Relaxed crystal structures

V2WO7 (P63/mmc), relaxed in r2SCAN+U+rVV10:
{"group": "P6_3/mmc", "cell": {"a": 5.784, "c": 8.025}, "sites": [["V", "4f", "1/3", "2/3", 0.0735], ["W", "2b", 0, 0, 0.25], ["O", "2a", 0, 0, 0], ["O", "6g", 0.5, 0, 0], ["O", "6h", 0.1805, 0.361, 0.25]]}

V2WO7 (P-1), relaxed in r2SCAN+U+rVV10:
{"group": "P-1", "cell": {"a": 7.491, "b": 10.307, "c": 10.693, "alpha": 65.58, "beta": 79.8, "gamma": 79.53}, "sites": [["V", "2i", 0.1042, 0.2001, 0.3833], ["V", "2i", 0.1808, 0.5266, 0.625], ["V", "2i", 0.1999, 0.8337, 0.3812], ["V", "2i", 0.3032, 0.1554, 0.6207], ["V", "2i", 0.3178, 0.4664, 0.3823], ["V", "2i", 0.394, 0.7939, 0.6218], ["W", "2i", 0.1585, 0.3651, 0.007], ["W", "2i", 0.2501, 0.9995, 0.9999], ["W", "2i", 0.3412, 0.6345, 0.9986], ["O", "1a", 0, 0, 0], ["O", "1d", 0.5, 0, 0], ["O", "2i", 0.0456, 0.4395, 0.3792], ["O", "2i", 0.0533, 0.162, 0.5803], ["O", "2i", 0.1036, 0.585, 0.9977], ["O", "2i", 0.1267, 0.3128, 0.1905], ["O", "2i", 0.1469, 0.0427, 0.375], ["O", "2i", 0.1639, 0.7451, 0.6021], ["O", "2i", 0.1848, 0.4527, 0.8084], ["O", "2i", 0.1998, 0.1886, 0.0138], ["O", "2i", 0.2263, 0.9023, 0.1935], ["O", "2i", 0.2383, 0.6318, 0.421], ["O", "2i", 0.2514, 0.3724, 0.5906], ["O", "2i", 0.2751, 0.0931, 0.8087], ["O", "2i", 0.3001, 0.8154, 0.9801], ["O", "2i", 0.3133, 0.5577, 0.1865], ["O", "2i", 0.3391, 0.2493, 0.4058], ["O", "2i", 0.353, 0.9551, 0.6233], ["O", "2i", 0.3788, 0.6874, 0.8079], ["O", "2i", 0.3962, 0.4159, 0.0002], ["O", "2i", 0.4269, 0.837, 0.4202], ["O", "2i", 0.4561, 0.5601, 0.619]]}

V2WO7 (P21/c), relaxed in r2SCAN+U+rVV10:
{"group": "P2_1/n", "cell": {"a": 17.183, "b": 4.606, "c": 5.315, "beta": 92.4}, "sites": [["V", "4e", 0.7452, 0.7482, -0.007], ["V", "4e", 0.612, 0.7686, 0.3073], ["W", "4e", 0.9099, 0.7597, 0.7016], ["O", "4e", 0.79, 0.0799, 0.1978], ["O", "4e", 0.7123, 0.4556, 0.8018], ["O", "4e", 0.8537, 0.5737, 0.0067], ["O", "4e", 0.6475, 0.9534, 0.985], ["O", "4e", 0.9229, 0.0611, 0.9207], ["O", "4e", 0.5769, 0.4605, 0.0794], ["O", "4e", 1.0021, 0.5922, 0.7498]]}

V2WO7 (Imm2), relaxed in r2SCAN+U+rVV10:
{"group": "Imm2", "cell": {"a": 3.756, "b": 13.999, "c": 13.998}, "sites": [["W", "2a", 0, 0, 0], ["W", "4d", 0, 0.196, 0.1884], ["V", "4d", 0, 0.1903, 0.8226], ["V", "2a", 0, 0, 0.3757], ["V", "2a", 0, 0, 0.641], ["V", "4d", 0, 0.3773, -0.002], ["O", "2b", 0, 0.5, 0.516], ["O", "4d", 0, 0.0953, 0.1098], ["O", "4d", 0, 0.0965, 0.9156], ["O", "4d", 0, 0.0929, 0.302], ["O", "4d", 0, 0.0925, 0.7144], ["O", "4d", 0, 0.2868, 0.1009], ["O", "4d", 0, 0.2937, 0.9145], ["O", "4d", 0, 0.289, 0.2955], ["O", "4d", 0, 0.2988, 0.7149], ["O", "4d", 0, 0.0907, 0.5058], ["O", "2b", 0, 0.5, 0.1001], ["O", "2b", 0, 0.5, 0.9115]]}

V2WO7 (Cm), relaxed in r2SCAN+U+rVV10:
{"group": "Im", "cell": {"a": 13.948, "b": 3.783, "c": 13.963, "beta": 89.99}, "sites": [["W", "2a", 0, 0, 0], ["W", "2a", 0.1986, 0, 0.1899], ["W", "2a", 0.8238, 0, 0.2132], ["V", "2a", 0.1761, 0, 0.8075], ["V", "2a", 0.7937, 0, 0.8371], ["V", "2a", 0.0199, 0, 0.3922], ["V", "2a", 0.9811, 0, 0.6394], ["V", "2a", 0.3761, 0, 0.9925], ["V", "2a", 0.6239, 0, 0.0316], ["O", "2a", 0.4998, 0, 0.5191], ["O", "2a", 0.095, 0, 0.115], ["O", "2a", 0.9011, 0, 0.1116], ["O", "2a", 0.0986, 0, 0.9189], ["O", "2a", 0.9043, 0, 0.916], ["O", "2a", 0.0994, 0, 0.3051], ["O", "2a", 0.9104, 0, 0.3047], ["O", "2a", 0.0915, 0, 0.7248], ["O", "2a", 0.8988, 0, 0.7211], ["O", "2a", 0.2887, 0, 0.1017], ["O", "2a", 0.7106, 0, 0.1117], ["O", "2a", 0.2938, 0, 0.9111], ["O", "2a", 0.7102, 0, 0.9209], ["O", "2a", 0.2886, 0, 0.3019], ["O", "2a", 0.711, 0, 0.3019], ["O", "2a", 0.2951, 0, 0.7184], ["O", "2a", 0.7047, 0, 0.7183], ["O", "2a", 0.095, 0, 0.5117], ["O", "2a", 0.9086, 0, 0.5136], ["O", "2a", 0.5036, 0, 0.1069], ["O", "2a", 0.5015, 0, 0.9208]]}

V2WO7 (P21), relaxed in r2SCAN+U+rVV10:
{"group": "P2_1", "cell": {"a": 17.119, "b": 4.601, "c": 5.318, "beta": 92.52}, "sites": [["V", "2a", 0.0691, 0.7771, 0.1226], ["V", "2a", 0.072, 0.248, 0.6237], ["V", "2a", 0.2138, 0.2757, 0.2949], ["V", "2a", 0.428, 0.725, 0.9128], ["W", "2a", 0.2287, 0.7615, 0.8012], ["W", "2a", 0.4149, 0.2393, 0.4104], ["O", "2a", 0.0318, 0.4587, 0.8975], ["O", "2a", 0.0312, 0.5729, 0.3969], ["O", "2a", 0.1122, 0.0771, 0.3], ["O", "2a", 0.1116, 0.9509, 0.8006], ["O", "2a", 0.174, 0.5726, 0.1145], ["O", "2a", 0.1737, 0.4528, 0.6192], ["O", "2a", 0.2452, 0.0603, 0.026], ["O", "2a", 0.2447, 0.962, 0.5237], ["O", "2a", 0.322, 0.5909, 0.8553], ["O", "2a", 0.3207, 0.4047, 0.3554], ["O", "2a", 0.3985, 0.9378, 0.1857], ["O", "2a", 0.3988, 0.0403, 0.6902], ["O", "2a", 0.4675, 0.4237, 0.0894], ["O", "2a", 0.4676, 0.5549, 0.5843]]}

V2WO7 (P21), relaxed in r2SCAN+U+rVV10:
{"group": "P2_1", "cell": {"a": 34.298, "b": 4.675, "c": 5.299, "beta": 91.91}, "sites": [["V", "2a", -0.0004, 0.7743, 0.7507], ["V", "2a", 0.0685, 0.765, 0.4733], ["V", "2a", 0.0718, 0.2675, 0.9686], ["V", "2a", 0.1415, 0.7713, 0.1924], ["V", "2a", 0.138, 0.2702, 0.6724], ["V", "2a", 0.2072, 0.7536, 0.8938], ["V", "2a", 0.2128, 0.2331, 0.4135], ["V", "2a", 0.2789, 0.2616, 0.079], ["W", "2a", 0.2907, 0.7502, 0.5901], ["W", "2a", 0.3996, 0.7391, 0.6753], ["W", "2a", 0.3809, 0.2415, 0.1742], ["W", "2a", 0.5097, 0.7385, 0.7507], ["O", "2a", 0.0217, 0.0718, 0.9565], ["O", "2a", 0.0195, 0.9599, 0.452], ["O", "2a", 0.0492, 0.4515, 0.2529], ["O", "2a", 0.0517, 0.575, 0.7488], ["O", "2a", 0.0897, 0.0734, 0.6745], ["O", "2a", 0.0915, 0.9351, 0.181], ["O", "2a", 0.1182, 0.4405, 0.9892], ["O", "2a", 0.1204, 0.5718, 0.4881], ["O", "2a", 0.1604, 0.0818, 0.3953], ["O", "2a", 0.1599, 0.9516, 0.8924], ["O", "2a", 0.1914, 0.4536, 0.6946], ["O", "2a", 0.1878, 0.5781, 0.1961], ["O", "2a", 0.2302, 0.0741, 0.0963], ["O", "2a", 0.2296, 0.9449, 0.5965], ["O", "2a", 0.262, 0.5641, 0.8988], ["O", "2a", 0.2616, 0.4472, 0.4049], ["O", "2a", 0.2967, 0.0477, 0.8131], ["O", "2a", 0.2968, 0.9539, 0.3117], ["O", "2a", 0.3372, 0.5958, 0.6355], ["O", "2a", 0.3341, 0.3901, 0.1368], ["O", "2a", 0.3765, 0.9317, 0.9656], ["O", "2a", 0.3763, 0.0489, 0.4745], ["O", "2a", 0.4047, 0.5488, 0.3728], ["O", "2a", 0.4043, 0.4296, 0.8843], ["O", "2a", 0.4468, 0.8758, 0.711], ["O", "2a", 0.4431, 0.1028, 0.2134], ["O", "2a", 0.4863, 0.5491, 0.0408], ["O", "2a", 0.486, 0.4301, 0.5515]]}

V2WO7 (P21), relaxed in r2SCAN+U+rVV10:
{"group": "P2_1", "cell": {"a": 7.42, "b": 4.594, "c": 12.706, "beta": 96.04}, "sites": [["V", "2a", 0.0928, 0, 0.3254], ["V", "2a", 0.1763, 0.4842, 0.5261], ["V", "2a", 0.3297, 0.4521, 0.9531], ["V", "2a", 0.3808, 0.9648, 0.1678], ["W", "2a", 0.0163, 0.479, 0.1173], ["W", "2a", 0.4848, 0.4814, 0.3781], ["O", "2a", 0.003, 0.1834, 0.7671], ["O", "2a", 0.0553, 0.7748, 0.4544], ["O", "2a", 0.0912, 0.2767, 0.9809], ["O", "2a", 0.1062, 0.6495, 0.6619], ["O", "2a", 0.1621, 0.1751, 0.192], ["O", "2a", 0.1857, 0.77, 0.8914], ["O", "2a", 0.2449, 0.2879, 0.4056], ["O", "2a", 0.2622, 0.668, 0.0969], ["O", "2a", 0.3076, 0.184, 0.6101], ["O", "2a", 0.3387, 0.7718, 0.3082], ["O", "2a", 0.3791, 0.2942, 0.8418], ["O", "2a", 0.4098, 0.6759, 0.518], ["O", "2a", 0.445, 0.1671, 0.05], ["O", "2a", 0.4953, 0.7555, 0.7333]]}

V2WO7 (P21/c), relaxed in r2SCAN+U+rVV10:
{"group": "P2_1/n", "cell": {"a": 4.568, "b": 4.573, "c": 20.59, "beta": 91.05}, "sites": [["W", "4e", -0.0127, -0.0269, 0.1349], ["V", "4e", -0.0022, -0.0271, 0.2852], ["V", "4e", 0.0379, 0.9578, 0.4347], ["O", "4e", 0.3134, 0.314, -0.0016], ["O", "4e", 0.2918, 0.286, 0.1447], ["O", "4e", 0.3038, 0.2924, 0.2856], ["O", "4e", 0.3007, 0.2768, 0.4214], ["O", "4e", 0.2797, 0.3038, 0.5802], ["O", "4e", 0.2978, 0.3103, 0.7147], ["O", "4e", 0.3066, 0.3123, 0.8548]]}

V2WO7 (P21/c), relaxed in r2SCAN+U+rVV10:
{"group": "P2_1/c", "cell": {"a": 9.616, "b": 4.616, "c": 9.993, "beta": 101.51}, "sites": [["W", "4e", 0.1456, 0.0253, 0.2609], ["V", "4e", 0.2767, -0.034, 0.5544], ["V", "4e", 0.442, -0.0318, 0.8544], ["O", "4e", 0.8583, 0.3131, 0.0501], ["O", "4e", 0.008, 0.2752, 0.3106], ["O", "4e", 0.168, 0.2852, 0.6146], ["O", "4e", 0.297, 0.3005, 0.8874], ["O", "4e", 0.4467, 0.3066, 0.184], ["O", "4e", 0.5803, 0.31, 0.4745], ["O", "4e", 0.7261, 0.2925, 0.7663]]}

V2WO7 (P21/c), relaxed in r2SCAN+U+rVV10:
{"group": "P2_1/c", "cell": {"a": 17.461, "b": 4.534, "c": 5.396, "beta": 88.25}, "sites": [["W", "4e", 0.1323, -0.0198, 0.2722], ["V", "4e", 0.2908, 0.0184, 0.5814], ["V", "4e", 0.429, 0.9842, 0.8347], ["O", "4e", 0.949, 0.2803, 0.193], ["O", "4e", 0.1098, 0.277, 0.5105], ["O", "4e", 0.2471, 0.2948, 0.7683], ["O", "4e", 0.3892, 0.2981, 0.0677], ["O", "4e", 0.5279, 0.2996, 0.3527], ["O", "4e", 0.6696, 0.297, 0.6527], ["O", "4e", 0.8106, 0.2935, 0.9473]]}

V2WO7 (P-1), relaxed in r2SCAN+U+rVV10:
{"group": "P-1", "cell": {"a": 5.428, "b": 9.706, "c": 8.71, "alpha": 72.91, "beta": 85.06, "gamma": 81.09}, "sites": [["W", "2i", 0.2982, 0.1184, 0.7286], ["W", "2i", 0.2543, 0.6372, 0.2347], ["V", "2i", 0.5413, 0.2907, 0.4303], ["V", "2i", 0.845, 0.4188, 0.1498], ["V", "2i", 0.5931, 0.764, 0.9288], ["V", "2i", 0.8716, 0.9179, 0.665], ["O", "2i", 0.1561, 0.095, 0.1404], ["O", "2i", 0.4712, 0.2342, 0.8385], ["O", "2i", 0.7252, 0.3698, 0.5626], ["O", "2i", 0.0404, 0.508, 0.2516], ["O", "2i", 0.3121, 0.656, 0.9899], ["O", "2i", 0.6117, 0.7935, 0.7055], ["O", "2i", 0.878, 0.9467, 0.4094], ["O", "2i", 0.7214, 0.6884, 0.4562], ["O", "2i", 0.0069, 0.7985, 0.1866], ["O", "2i", 0.3559, 0.9541, 0.8816], ["O", "2i", 0.6004, 0.0954, 0.6059], ["O", "2i", 0.8706, 0.2457, 0.3188], ["O", "2i", 0.1699, 0.386, 0.0237], ["O", "2i", 0.459, 0.531, 0.7435]]}

V2WO7 (P21/c), relaxed in r2SCAN+U+rVV10:
{"group": "P2_1/n", "cell": {"a": 16.794, "b": 4.691, "c": 5.333, "beta": 90.59}, "sites": [["V", "4e", 0.754, 0.7491, 1.0038], ["V", "4e", 0.603, 0.7282, 0.3332], ["W", "4e", 0.9017, 0.7228, 0.6709], ["O", "4e", 0.788, 0.0526, 0.191], ["O", "4e", 0.708, 0.4177, 0.8042], ["O", "4e", 0.8537, 0.5628, -0.0059], ["O", "4e", 0.6441, 0.9171, 0.9998], ["O", "4e", 0.923, 0.0568, 0.9081], ["O", "4e", 0.5754, 0.4334, 0.094], ["O", "4e", 0.0001, 0.6025, 0.7532]]}

V2WO7 (P21/c), relaxed in r2SCAN+U:
{"group": "P2_1/n", "cell": {"a": 16.851, "b": 4.71, "c": 5.359, "beta": 90.71}, "sites": [["V", "4e", 0.7547, 0.7526, 0.0046], ["V", "4e", 0.6028, 0.7284, 0.3311], ["W", "4e", 0.9009, 0.7233, 0.6722], ["O", "4e", 0.7879, 0.0513, 0.1926], ["O", "4e", 0.7079, 0.4177, 0.8016], ["O", "4e", 0.8536, 0.5623, 0.9944], ["O", "4e", 0.6443, 0.9193, 0.9993], ["O", "4e", 0.9225, 0.0555, 0.913], ["O", "4e", 0.5762, 0.436, 0.0894], ["O", "4e", -0.0005, 0.6056, 0.7533]]}

V2WO7 (Cm), relaxed in r2SCAN+U:
{"group": "Im", "cell": {"a": 13.997, "b": 3.788, "c": 14.011, "beta": 89.99}, "sites": [["W", "2a", 0, 0, 0], ["W", "2a", 0.1988, 0, 0.1899], ["W", "2a", 0.824, 0, 0.2133], ["V", "2a", 0.1762, 0, 0.8075], ["V", "2a", 0.7937, 0, 0.8374], ["V", "2a", 0.02, 0, 0.3922], ["V", "2a", 0.9816, 0, 0.6395], ["V", "2a", 0.3763, 0, 0.993], ["V", "2a", 0.6243, 0, 0.0317], ["O", "2a", 0.4999, 0, 0.5192], ["O", "2a", 0.0957, 0, 0.1148], ["O", "2a", 0.9013, 0, 0.1122], ["O", "2a", 0.0978, 0, 0.9188], ["O", "2a", 0.9042, 0, 0.9168], ["O", "2a", 0.099, 0, 0.3051], ["O", "2a", 0.9102, 0, 0.3046], ["O", "2a", 0.092, 0, 0.7253], ["O", "2a", 0.8999, 0, 0.7212], ["O", "2a", 0.2887, 0, 0.1023], ["O", "2a", 0.7108, 0, 0.1113], ["O", "2a", 0.294, 0, 0.9122], ["O", "2a", 0.7108, 0, 0.9208], ["O", "2a", 0.2883, 0, 0.3018], ["O", "2a", 0.7114, 0, 0.3017], ["O", "2a", 0.2951, 0, 0.7187], ["O", "2a", 0.705, 0, 0.7186], ["O", "2a", 0.0953, 0, 0.5111], ["O", "2a", 0.9089, 0, 0.5144], ["O", "2a", 0.5047, 0, 0.1071], ["O", "2a", 0.5011, 0, 0.921]]}

V2WO7 (P-1), relaxed in r2SCAN+U+rVV10:
{"group": "P-1", "cell": {"a": 5.317, "b": 8.786, "c": 9.324, "alpha": 74.54, "beta": 89.98, "gamma": 88.93}, "sites": [["V", "1a", 0, 0, 0], ["V", "1b", 0, 0, 0.5], ["V", "2i", 0.1697, 0.7098, 0.3129], ["V", "2i", 0.3307, 0.2902, 0.9159], ["V", "2i", 0.4959, 0.005, 0.2488], ["W", "2i", 0.1868, 0.6937, 0.8372], ["W", "2i", 0.3124, 0.3063, 0.4364], ["O", "2i", 0.0049, 0.2071, 0.5374], ["O", "2i", 0.0058, 0.79, 0.9623], ["O", "2i", 0.086, 0.3479, 0.2605], ["O", "2i", 0.0868, 0.3463, 0.7562], ["O", "2i", 0.1927, 0.9235, 0.177], ["O", "2i", 0.1962, 0.9177, 0.6778], ["O", "2i", 0.2506, 0.5004, 0.4524], ["O", "2i", 0.2493, 0.4995, 0.9506], ["O", "2i", 0.3048, 0.0798, 0.3876], ["O", "2i", 0.3063, 0.0783, 0.8881], ["O", "2i", 0.4122, 0.6536, 0.1805], ["O", "2i", 0.4164, 0.6519, 0.6846], ["O", "2i", 0.4969, 0.2093, 0.6069], ["O", "2i", 0.5027, 0.2079, 0.1084]]}
